Relaxed surfaces of MgMnO3 (R-3)

Miller indices refer to the conventional cell with roughly a = 4.9 Å, c = 13.7 Å. A slab's termination, or an adsorbate's site, needn't be the most stable one. Unless it was free, the lattice is the bulk crystal's, which may come from another functional.

A (0001) slab with H added as an adsorbate (HMg4Mn4O12, net moment 13 μB), relaxed in r2SCAN+U with the first 6 atoms held:
21
Lattice="4.9425 0 0 -2.4713 4.2803 0 0 0 22.749" pbc="T T F"
Mg -2.47 4.28 6.547
O 3.06 0.029 6.752
O 0.968 1.616 6.751
O 3.388 2.634 6.751
Mn 0 2.853 7.738
Mn 2.473 1.426 7.874
O -0.823 1.544 8.886
O 1.554 2.8 8.872
O -0.731 4.226 8.88
Mg 2.466 4.277 9.949
Mg 0 2.888 10.332
O 0.756 1.436 11.469
O -1.621 3.048 11.516
O 0.995 4.183 11.469
Mn 2.479 1.512 12.422
Mn 0.021 0.166 12.649
Mg -0.013 3.013 13.011
O 1.547 0.327 13.61
O 4.004 1.419 13.551
O 1.769 3.089 13.785
H 2.138 3.053 14.671
